Relaxed structures: amorphous Sr0.6P0.4O1.6 on GaN

The learned potential PET-MAD made the insulator by melting and quenching. DFT then relaxed each cell, the stacks only partly.

A periodic stack with two interfaces, and hydrogen caps where the channel is cut (Ga120H18N120O73P16Sr24), relaxed in r2SCAN:
371
Lattice="9.5674 5.5237 0 -9.5674 5.5237 0 0 0 47.9225" pbc="T T T"
Ga -0.04 0.048 0.04
Ga 6.369 5.524 0.049
Ga 4.783 8.268 0.034
Ga -1.592 2.784 0.055
Ga 4.779 2.763 0.074
Ga 3.17 5.535 0.092
Ga -3.179 5.558 0.08
Ga -1.608 8.279 0.094
N -6.395 7.324 0.547
N -8.006 4.638 0.608
N -4.778 4.597 0.601
N -1.582 4.631 0.608
N 1.599 4.577 0.61
N 7.958 4.61 0.64
N 0.01 7.375 0.588
N 3.144 7.406 0.634
N -3.177 1.846 0.668
N -0.017 1.863 0.719
N 4.774 4.597 0.681
N -3.206 7.379 0.739
Ga -3.184 1.845 2.609
Ga -0.001 1.845 2.627
Ga -7.976 4.605 2.568
Ga -4.785 4.604 2.579
Ga -1.583 4.611 2.57
Ga 1.586 4.598 2.569
Ga 4.783 4.601 2.619
Ga 7.972 4.606 2.603
Ga -6.387 7.354 2.557
Ga -3.191 7.367 2.647
Ga 0.011 7.359 2.554
Ga 3.176 7.377 2.589
N 0 0 3.237
N -4.784 2.762 3.237
N -1.595 2.762 3.237
N 1.595 2.762 3.237
N 4.784 2.762 3.237
N -6.378 5.524 3.237
N -3.189 5.524 3.237
N 0 5.524 3.237
N 3.189 5.524 3.237
N 6.378 5.524 3.237
N -1.595 8.286 3.237
N 1.595 8.286 3.237
Ga 0 0 5.194
Ga -4.784 2.762 5.194
Ga -1.595 2.762 5.194
Ga 1.595 2.762 5.194
Ga 4.784 2.762 5.194
Ga -6.378 5.524 5.194
Ga -3.189 5.524 5.194
Ga 0 5.524 5.194
Ga 3.189 5.524 5.194
Ga 6.378 5.524 5.194
Ga -1.595 8.286 5.194
Ga 1.595 8.286 5.194
N -3.189 1.841 5.835
N 0 1.841 5.835
N 3.189 1.841 5.835
N -7.973 4.603 5.835
N -4.784 4.603 5.835
N -1.595 4.603 5.835
N 1.595 4.603 5.835
N 4.784 4.603 5.835
N 7.973 4.603 5.835
N -3.189 7.365 5.835
N 0 7.365 5.835
N 3.189 7.365 5.835
Ga -3.189 1.841 7.792
Ga 0 1.841 7.792
Ga 3.189 1.841 7.792
Ga -7.973 4.603 7.792
Ga -4.784 4.603 7.792
Ga -1.595 4.603 7.792
Ga 1.595 4.603 7.792
Ga 4.784 4.603 7.792
Ga 7.973 4.603 7.792
Ga -3.189 7.365 7.792
Ga 0 7.365 7.792
Ga 3.189 7.365 7.792
N 0 0 8.432
N -4.784 2.762 8.432
N -1.595 2.762 8.432
N 1.595 2.762 8.432
N 4.784 2.762 8.432
N -6.378 5.524 8.432
N -3.189 5.524 8.432
N 0 5.524 8.432
N 3.189 5.524 8.432
N 6.378 5.524 8.432
N -1.595 8.286 8.432
N 1.595 8.286 8.432
Ga 0 0 10.389
Ga -4.784 2.762 10.389
Ga -1.595 2.762 10.389
Ga 1.595 2.762 10.389
Ga 4.784 2.762 10.389
Ga -6.378 5.524 10.389
Ga -3.189 5.524 10.389
Ga 0 5.524 10.389
Ga 3.189 5.524 10.389
Ga 6.378 5.524 10.389
Ga -1.595 8.286 10.389
Ga 1.595 8.286 10.389
N -3.189 1.841 11.029
N 0 1.841 11.029
N 3.189 1.841 11.029
N -7.973 4.603 11.029
N -4.784 4.603 11.029
N -1.595 4.603 11.029
N 1.595 4.603 11.029
N 4.784 4.603 11.029
N 7.973 4.603 11.029
N -3.189 7.365 11.029
N 0 7.365 11.029
N 3.189 7.365 11.029
H -3.189 1.841 12.049
H 0 1.841 12.049
H 3.189 1.841 12.049
H -7.973 4.603 12.049
H -1.595 4.603 12.049
H 4.784 4.603 12.049
H -3.189 7.365 12.049
H 0 7.365 12.049
H 3.189 7.365 12.049
H -3.189 1.841 16.009
H 0 1.841 16.009
H 3.189 1.841 16.009
H -7.973 4.603 16.009
H -1.595 4.603 16.009
H 4.784 4.603 16.009
H -3.189 7.365 16.009
H 0 7.365 16.009
H 3.189 7.365 16.009
N -3.189 1.841 17.029
N 0 1.841 17.029
N 3.189 1.841 17.029
N -7.973 4.603 17.029
N -4.784 4.603 17.029
N -1.595 4.603 17.029
N 1.595 4.603 17.029
N 4.784 4.603 17.029
N 7.973 4.603 17.029
N -3.189 7.365 17.029
N 0 7.365 17.029
N 3.189 7.365 17.029
Ga 0 0 17.669
Ga -4.784 2.762 17.669
Ga -1.595 2.762 17.669
Ga 1.595 2.762 17.669
Ga 4.784 2.762 17.669
Ga -6.378 5.524 17.669
Ga -3.189 5.524 17.669
Ga 0 5.524 17.669
Ga 3.189 5.524 17.669
Ga 6.378 5.524 17.669
Ga -1.595 8.286 17.669
Ga 1.595 8.286 17.669
N 0 0 19.626
N -4.784 2.762 19.626
N -1.595 2.762 19.626
N 1.595 2.762 19.626
N 4.784 2.762 19.626
N -6.378 5.524 19.626
N -3.189 5.524 19.626
N 0 5.524 19.626
N 3.189 5.524 19.626
N 6.378 5.524 19.626
N -1.595 8.286 19.626
N 1.595 8.286 19.626
Ga -3.189 1.841 20.266
Ga 0 1.841 20.266
Ga 3.189 1.841 20.266
Ga -7.973 4.603 20.266
Ga -4.784 4.603 20.266
Ga -1.595 4.603 20.266
Ga 1.595 4.603 20.266
Ga 4.784 4.603 20.266
Ga 7.973 4.603 20.266
Ga -3.189 7.365 20.266
Ga 0 7.365 20.266
Ga 3.189 7.365 20.266
N -3.189 1.841 22.223
N 0 1.841 22.223
N 3.189 1.841 22.223
N -7.973 4.603 22.223
N -4.784 4.603 22.223
N -1.595 4.603 22.223
N 1.595 4.603 22.223
N 4.784 4.603 22.223
N 7.973 4.603 22.223
N -3.189 7.365 22.223
N 0 7.365 22.223
N 3.189 7.365 22.223
Ga 0 0 22.863
Ga -4.784 2.762 22.863
Ga -1.595 2.762 22.863
Ga 1.595 2.762 22.863
Ga 4.784 2.762 22.863
Ga -6.378 5.524 22.863
Ga -3.189 5.524 22.863
Ga 0 5.524 22.863
Ga 3.189 5.524 22.863
Ga 6.378 5.524 22.863
Ga -1.595 8.286 22.863
Ga 1.595 8.286 22.863
N 0 0 24.82
N -4.784 2.762 24.82
N -1.595 2.762 24.82
N 1.595 2.762 24.82
N 4.784 2.762 24.82
N -6.378 5.524 24.82
N -3.189 5.524 24.82
N 0 5.524 24.82
N 3.189 5.524 24.82
N 6.378 5.524 24.82
N -1.595 8.286 24.82
N 1.595 8.286 24.82
Ga -4.782 4.624 25.396
Ga -3.194 7.371 25.42
Ga 0.007 1.828 25.466
Ga -1.586 4.606 25.453
Ga 1.602 4.608 25.489
Ga 4.784 4.605 25.521
Ga 7.975 4.621 25.506
Ga 6.398 7.344 25.461
Ga -6.38 7.355 25.52
Ga 0.005 7.358 25.461
Ga 3.163 7.353 25.465
Ga 1.584 10.126 25.503
N -4.723 4.617 27.323
N -3.2 7.36 27.337
N 0.005 1.827 27.388
N -1.576 4.603 27.397
N 1.617 4.611 27.433
N -0.009 7.327 27.398
N 3.181 7.374 27.435
N 1.581 10.117 27.421
N 4.777 4.576 27.471
N 7.963 4.622 27.452
N 6.395 7.34 27.468
N -6.382 7.311 27.561
Ga -4.779 2.779 27.7
Ga -1.588 8.293 27.906
Ga -1.563 2.754 27.992
Ga 1.564 2.765 28.038
Ga -3.161 5.529 27.951
Ga -4.758 8.262 28.047
Ga 0.026 5.516 28.065
Ga 1.547 8.305 28.141
Ga -6.346 5.37 28.154
Ga 3.2 5.523 28.224
Ga 0.007 11.04 28.202
Ga 6.359 5.472 28.282
O -1.803 7.997 29.744
O -6.047 4.705 29.803
O -3.114 5.808 29.829
O -1.348 2.959 29.853
O 1.211 2.957 29.901
O 1.354 8.077 29.89
O 0.046 0.145 29.974
O -0.079 5.15 29.956
O 3.256 5.671 29.99
O -4.339 8.02 29.966
O 6.253 5.501 30.056
P -3.032 7.27 30.364
P -0.067 3.662 30.455
Sr 3.504 7.944 30.863
Sr -7.515 6.018 31.231
Sr 7.876 6.348 31.541
Sr 4.476 4.457 31.628
Sr -0.085 7.634 31.555
O -2.714 7.199 31.836
O -0.199 3.554 31.943
O -3.778 2.508 32.304
Sr -2.984 4.784 32.439
O 2.774 2.406 32.639
O 1.603 9.49 32.788
O -5.305 5.873 33.008
O 3.782 6.727 32.993
O -0.88 9.49 32.998
O 0.361 0.594 33.293
O 6.072 5.766 33.35
P 5.232 7.06 33.418
P -5.741 7.27 33.573
O -4.588 8.257 33.637
P 0.407 10.126 33.579
O -1.388 4.768 34.182
Sr 0.875 2.907 34.501
Sr -2.646 9.02 34.64
Sr -6.2 4.118 34.681
O 5.258 7.816 34.755
O -6.405 7.012 34.941
O 0.593 9.81 35.069
P -1.131 5.291 35.601
O -1.638 6.763 35.765
O 0.387 5.251 35.89
O 7.376 5.258 36.314
O -1.867 4.381 36.633
O 5.497 3.595 36.797
O -4.928 4.75 36.813
O 2.739 8.653 36.809
O 0.971 2.308 36.874
Sr -3.599 2.499 37.225
Sr 0.483 7.63 37.202
Sr 0.182 0.13 37.275
Sr 3.355 2.045 37.376
P 6.579 4.512 37.423
P -6.101 4.185 37.692
O -7.051 5.342 37.995
Sr -2.759 6.37 38.061
O -1.993 9.091 38.168
Sr 0.052 3.981 38.425
O 6.023 5.599 38.361
O -0.504 6.22 38.696
O -5.458 3.448 38.866
O -4.864 6.847 39.446
O -2.466 4.017 39.519
O 1.015 8.866 39.479
O 9.317 5.605 39.714
O 1.783 4.04 40.345
P 0.519 9.996 40.414
Sr 6.825 4.49 40.472
P -2.994 3.963 40.943
P -4.336 6.713 40.863
Sr -0.249 6.868 40.94
O -2.953 7.357 40.96
O 4.188 4.642 41.082
O -4.148 5.097 41.143
Sr 3.309 8.584 41.1
O -7.842 5.023 41.208
O -3.757 2.675 41.275
P 2.679 4.764 41.362
O -0.461 9.307 41.399
O 2.277 6.272 41.496
O -1.927 4.195 42.017
O -5.307 7.141 41.952
Sr 1.851 1.523 42.507
O 2.435 4.12 42.795
O 6.933 4.947 42.848
Sr -2.698 1.643 43.231
Sr 4.934 3.774 43.281
O -0.184 6.967 43.346
Sr -0.786 9.24 43.828
O -0.249 1.886 44.061
O 4.692 6.302 44.137
O -3.118 7.441 44.149
O 3.087 8.747 44.055
Sr -1.44 5.306 44.215
Sr 1.884 6.367 44.176
O -8.119 5.094 44.309
P 2.361 9.647 45.029
P -0.155 1.844 45.567
P 4.787 6.374 45.632
P -3.208 7.455 45.639
O -6.273 4.909 46.031
O 0.24 5.526 45.965
O 1.486 8.662 45.973
O 1.207 2.385 46.087
O -1.34 2.734 46.108
O 6.041 5.6 46.129
O 4.888 7.828 46.146
O -4.524 8.117 46.133
O -0.393 0.416 46.156
O 3.494 5.689 46.183
O -3.111 5.983 46.165
O -1.986 8.265 46.186
Ga 0.029 5.527 47.709
Ga -6.391 5.462 47.804
Ga 1.559 8.334 47.821
Ga 1.552 2.741 47.909

A periodic stack with two interfaces, and hydrogen caps where the channel is cut (Ga120H18N120O73P16Sr24), relaxed in r2SCAN:
371
Lattice="9.5674 5.5237 0 -9.5674 5.5237 0 0 0 47.8374" pbc="T T T"
Ga -4.776 2.765 0
Ga -1.648 8.308 0.02
Ga 1.618 8.327 0.036
Ga 1.728 2.798 0.078
Ga -6.38 5.501 0.134
Ga -0.005 5.549 0.086
Ga -3.191 5.563 0.147
N -3.176 1.841 0.56
N 0.07 1.856 0.575
N 4.688 4.574 0.581
N 7.962 4.634 0.559
N 3.192 7.345 0.598
N -3.253 7.423 0.639
N -0.005 7.417 0.603
N -4.762 4.587 0.678
N -1.589 4.623 0.66
N 1.57 4.644 0.682
N 1.557 10.143 0.656
N -6.342 7.277 0.763
Ga -3.185 1.839 2.545
Ga 0.013 1.836 2.542
Ga 4.767 4.589 2.539
Ga 7.974 4.616 2.54
Ga -7.99 4.614 2.593
Ga -4.782 4.6 2.623
Ga -1.591 4.596 2.607
Ga 1.6 4.611 2.611
Ga -6.36 7.359 2.646
Ga -3.208 7.387 2.576
Ga -0.003 7.378 2.589
Ga 3.192 7.353 2.572
N 0 0 3.237
N -4.784 2.762 3.237
N -1.595 2.762 3.237
N 1.595 2.762 3.237
N 4.784 2.762 3.237
N -6.378 5.524 3.237
N -3.189 5.524 3.237
N 0 5.524 3.237
N 3.189 5.524 3.237
N 6.378 5.524 3.237
N -1.595 8.286 3.237
N 1.595 8.286 3.237
Ga 0 0 5.194
Ga -4.784 2.762 5.194
Ga -1.595 2.762 5.194
Ga 1.595 2.762 5.194
Ga 4.784 2.762 5.194
Ga -6.378 5.524 5.194
Ga -3.189 5.524 5.194
Ga 0 5.524 5.194
Ga 3.189 5.524 5.194
Ga 6.378 5.524 5.194
Ga -1.595 8.286 5.194
Ga 1.595 8.286 5.194
N -3.189 1.841 5.835
N 0 1.841 5.835
N 3.189 1.841 5.835
N -7.973 4.603 5.835
N -4.784 4.603 5.835
N -1.595 4.603 5.835
N 1.595 4.603 5.835
N 4.784 4.603 5.835
N 7.973 4.603 5.835
N -3.189 7.365 5.835
N 0 7.365 5.835
N 3.189 7.365 5.835
Ga -3.189 1.841 7.792
Ga 0 1.841 7.792
Ga 3.189 1.841 7.792
Ga -7.973 4.603 7.792
Ga -4.784 4.603 7.792
Ga -1.595 4.603 7.792
Ga 1.595 4.603 7.792
Ga 4.784 4.603 7.792
Ga 7.973 4.603 7.792
Ga -3.189 7.365 7.792
Ga 0 7.365 7.792
Ga 3.189 7.365 7.792
N 0 0 8.432
N -4.784 2.762 8.432
N -1.595 2.762 8.432
N 1.595 2.762 8.432
N 4.784 2.762 8.432
N -6.378 5.524 8.432
N -3.189 5.524 8.432
N 0 5.524 8.432
N 3.189 5.524 8.432
N 6.378 5.524 8.432
N -1.595 8.286 8.432
N 1.595 8.286 8.432
Ga 0 0 10.389
Ga -4.784 2.762 10.389
Ga -1.595 2.762 10.389
Ga 1.595 2.762 10.389
Ga 4.784 2.762 10.389
Ga -6.378 5.524 10.389
Ga -3.189 5.524 10.389
Ga 0 5.524 10.389
Ga 3.189 5.524 10.389
Ga 6.378 5.524 10.389
Ga -1.595 8.286 10.389
Ga 1.595 8.286 10.389
N -3.189 1.841 11.029
N 0 1.841 11.029
N 3.189 1.841 11.029
N -7.973 4.603 11.029
N -4.784 4.603 11.029
N -1.595 4.603 11.029
N 1.595 4.603 11.029
N 4.784 4.603 11.029
N 7.973 4.603 11.029
N -3.189 7.365 11.029
N 0 7.365 11.029
N 3.189 7.365 11.029
H -3.189 1.841 12.049
H 0 1.841 12.049
H 3.189 1.841 12.049
H -7.973 4.603 12.049
H -1.595 4.603 12.049
H 4.784 4.603 12.049
H -3.189 7.365 12.049
H 0 7.365 12.049
H 3.189 7.365 12.049
H -3.189 1.841 16.009
H 0 1.841 16.009
H 3.189 1.841 16.009
H -7.973 4.603 16.009
H -1.595 4.603 16.009
H 4.784 4.603 16.009
H -3.189 7.365 16.009
H 0 7.365 16.009
H 3.189 7.365 16.009
N -3.189 1.841 17.029
N 0 1.841 17.029
N 3.189 1.841 17.029
N -7.973 4.603 17.029
N -4.784 4.603 17.029
N -1.595 4.603 17.029
N 1.595 4.603 17.029
N 4.784 4.603 17.029
N 7.973 4.603 17.029
N -3.189 7.365 17.029
N 0 7.365 17.029
N 3.189 7.365 17.029
Ga 0 0 17.669
Ga -4.784 2.762 17.669
Ga -1.595 2.762 17.669
Ga 1.595 2.762 17.669
Ga 4.784 2.762 17.669
Ga -6.378 5.524 17.669
Ga -3.189 5.524 17.669
Ga 0 5.524 17.669
Ga 3.189 5.524 17.669
Ga 6.378 5.524 17.669
Ga -1.595 8.286 17.669
Ga 1.595 8.286 17.669
N 0 0 19.626
N -4.784 2.762 19.626
N -1.595 2.762 19.626
N 1.595 2.762 19.626
N 4.784 2.762 19.626
N -6.378 5.524 19.626
N -3.189 5.524 19.626
N 0 5.524 19.626
N 3.189 5.524 19.626
N 6.378 5.524 19.626
N -1.595 8.286 19.626
N 1.595 8.286 19.626
Ga -3.189 1.841 20.266
Ga 0 1.841 20.266
Ga 3.189 1.841 20.266
Ga -7.973 4.603 20.266
Ga -4.784 4.603 20.266
Ga -1.595 4.603 20.266
Ga 1.595 4.603 20.266
Ga 4.784 4.603 20.266
Ga 7.973 4.603 20.266
Ga -3.189 7.365 20.266
Ga 0 7.365 20.266
Ga 3.189 7.365 20.266
N -3.189 1.841 22.223
N 0 1.841 22.223
N 3.189 1.841 22.223
N -7.973 4.603 22.223
N -4.784 4.603 22.223
N -1.595 4.603 22.223
N 1.595 4.603 22.223
N 4.784 4.603 22.223
N 7.973 4.603 22.223
N -3.189 7.365 22.223
N 0 7.365 22.223
N 3.189 7.365 22.223
Ga 0 0 22.863
Ga -4.784 2.762 22.863
Ga -1.595 2.762 22.863
Ga 1.595 2.762 22.863
Ga 4.784 2.762 22.863
Ga -6.378 5.524 22.863
Ga -3.189 5.524 22.863
Ga 0 5.524 22.863
Ga 3.189 5.524 22.863
Ga 6.378 5.524 22.863
Ga -1.595 8.286 22.863
Ga 1.595 8.286 22.863
N 0 0 24.82
N -4.784 2.762 24.82
N -1.595 2.762 24.82
N 1.595 2.762 24.82
N 4.784 2.762 24.82
N -6.378 5.524 24.82
N -3.189 5.524 24.82
N 0 5.524 24.82
N 3.189 5.524 24.82
N 6.378 5.524 24.82
N -1.595 8.286 24.82
N 1.595 8.286 24.82
Ga -0.002 7.368 25.429
Ga 1.596 10.121 25.438
Ga -3.179 1.858 25.455
Ga -0.006 1.85 25.464
Ga 3.202 1.851 25.458
Ga -4.769 4.602 25.485
Ga -1.605 4.603 25.512
Ga 1.593 4.603 25.485
Ga 4.774 4.584 25.455
Ga -3.202 7.354 25.534
Ga 3.189 7.364 25.465
Ga -1.589 10.127 25.463
N -0.002 7.387 27.345
N 0.011 1.846 27.399
N -3.163 1.873 27.393
N 4.766 4.578 27.377
N -6.352 7.366 27.38
N 3.18 7.353 27.434
N 1.603 10.098 27.386
N -4.774 4.577 27.461
N -1.587 4.608 27.463
N 1.594 4.599 27.522
N 7.987 4.631 27.478
N -3.192 7.345 27.506
Ga -6.359 5.531 27.929
Ga 6.332 5.54 27.895
Ga 1.621 2.717 28.019
Ga -9.51 5.546 27.996
Ga -0.028 5.57 28.017
Ga -1.602 8.28 28.03
Ga 1.579 8.271 28.023
Ga 4.804 8.259 28.024
Ga 3.218 5.502 28.056
Ga -1.569 2.779 28.188
Ga -3.179 5.5 28.299
Ga -4.785 8.277 28.271
O 6.013 5.704 29.739
O -6.61 5.572 29.801
O 1.733 2.315 29.878
O -9.102 5.677 29.902
O -0.107 6.053 29.861
O 4.725 7.851 29.927
O 1.309 8.135 29.899
O -1.213 8.348 29.875
O -1.41 2.643 29.964
O 4.593 2.883 30.008
O -3.249 5.17 30.046
O 3.479 5.664 29.964
P -7.797 6.383 30.406
P 4.781 6.369 30.433
P -0.016 7.521 30.428
Sr 7.943 6.168 31.133
Sr -5.035 4.366 31.45
Sr -1.261 4.515 31.516
Sr 3.25 3.547 31.782
O 5.021 6.228 31.911
O -7.609 6.406 31.903
O -0.1 7.461 31.938
O 0.94 4.453 32.651
O -0.534 10.409 32.914
O -3.264 3.996 33.142
O 3.35 8.323 33.164
O -1.413 1.682 33.42
Sr 1.726 6.596 33.496
Sr -7.429 4.684 33.846
Sr -1.841 8.389 33.837
O 5.306 3.392 33.924
P 8.684 5.887 34.035
O -4.979 5.598 34.08
O -2.438 6.096 34.193
Sr 5.355 7.439 34.246
P -3.543 5.046 34.268
Sr 0.639 3.117 34.537
O 2.966 3.887 34.597
O 0.387 0.674 34.865
O 7.635 5.242 34.939
P 4.38 3.594 35.108
O 0.408 8.657 35.201
O -3.531 4.296 35.641
O 4.826 5.047 35.768
O 2.052 7.002 36.09
O -5.127 8.083 36.207
P 1.441 8.389 36.345
O 2.48 9.537 36.289
O 5.902 6.96 36.824
O -0.135 2.742 36.908
Sr -5.373 5.767 36.912
Sr -0.56 10.654 37.005
P 5.496 5.531 37.161
O 6.654 4.639 37.582
Sr -2.431 3.378 37.739
O 0.708 8.444 37.716
O 1.247 0.987 38.146
O 4.419 5.439 38.244
Sr 2.02 5.777 38.239
P 0.551 2.367 38.253
O 1.503 3.474 38.712
O -3.766 5.233 38.778
O -1.265 5.403 38.904
O -0.584 2.235 39.31
P -2.591 5.838 39.596
O -2.701 7.377 39.621
Sr 5.58 3.865 39.861
Sr -0.283 7.993 40.053
O 1.314 6.278 40.421
O 7.954 4.787 40.492
Sr 0.168 4.244 40.802
Sr -8.546 5.843 40.761
O -2.513 5.31 41.046
O -6.078 6.708 40.984
O -4.734 2.958 41.441
O 6.59 6.653 41.352
O 3.76 3.698 41.492
P 7.605 5.453 41.822
O 0.929 9.187 41.761
P 3.129 2.371 41.917
O 1.578 2.439 41.995
Sr 2.566 7.487 42.098
P 5.708 7.626 42.332
O -0.775 0.593 42.523
Sr -4.584 5.366 42.469
O 6.867 4.546 42.791
O -2.864 2.95 43.14
O 4.897 6.679 43.202
O -5.905 7.526 43.333
O -6.419 4.011 43.981
O -2.819 6.849 43.952
O 1.158 6.795 44.053
Sr 0.142 9.12 44.132
O 1.211 4.328 44.258
Sr 4.537 4.353 44.32
Sr -1.482 4.576 44.445
Sr 1.659 1.822 44.775
Sr 7.472 6.532 44.77
P 1.357 5.644 45.04
P -2.954 7.171 45.427
P -6.352 3.897 45.491
O 0.019 0.048 45.796
O 2.702 5.761 45.814
O -4.245 7.91 45.816
O -1.733 8.017 45.929
O -1.357 2.89 45.973
O -5.101 3.145 45.998
O 5.948 5.345 45.984
O 1.928 8.695 46.014
O -6.361 5.354 46.075
O 0.164 5.689 46.052
O -2.94 5.764 46.12
O 2.831 3.07 46.432
Ga 0.005 0.022 47.638
Ga 4.574 2.764 47.619
Ga 3.119 5.497 47.726
Ga 6.288 5.475 47.741
Ga -1.535 2.786 47.764
